Relaxed crystal structures

RaGe(BO3)2 (R-3), relaxed in r2SCAN:
{"group": "R-3", "cell": {"a": 4.885, "c": 17.671}, "sites": [["Ra", "3a", 0, 0, 0], ["Ge", "3b", 0, 0, 0.5], ["B", "6c", 0, 0, 0.2236], ["O", "18f", 0.019, 0.4395, 0.896]]}

SrGeB2O6 (P1), relaxed in r2SCAN:
{"group": "P1", "cell": {"a": 4.502, "b": 4.929, "c": 5.112, "alpha": 108.8, "beta": 95.52, "gamma": 93.93}, "sites": [["Sr", "1a", 0, 0, 0], ["Ge", "1a", 0.5028, 0.3389, 0.6195], ["B", "1a", 0.6534, 0.5766, 0.216], ["B", "1a", 0.2053, 0.7474, 0.4519], ["O", "1a", 0.2015, 0.5367, 0.5966], ["O", "1a", 0.6375, 0.3071, 0.2981], ["O", "1a", 0.3595, 0.6782, 0.2077], ["O", "1a", 0.3639, 1.0212, 0.6673], ["O", "1a", 0.7509, 0.4918, 0.9288], ["O", "1a", 0.8903, 0.7988, 0.3949]]}

BaSn(BO3)2 (P312), relaxed in r2SCAN:
{"group": "P312", "cell": {"a": 4.933, "c": 6.181}, "sites": [["Ba", "1a", 0, 0, 0], ["Sn", "1f", "2/3", "1/3", 0.5], ["B", "2h", "1/3", "2/3", 0.2979], ["O", "6l", 0.0303, 0.42, 0.291]]}
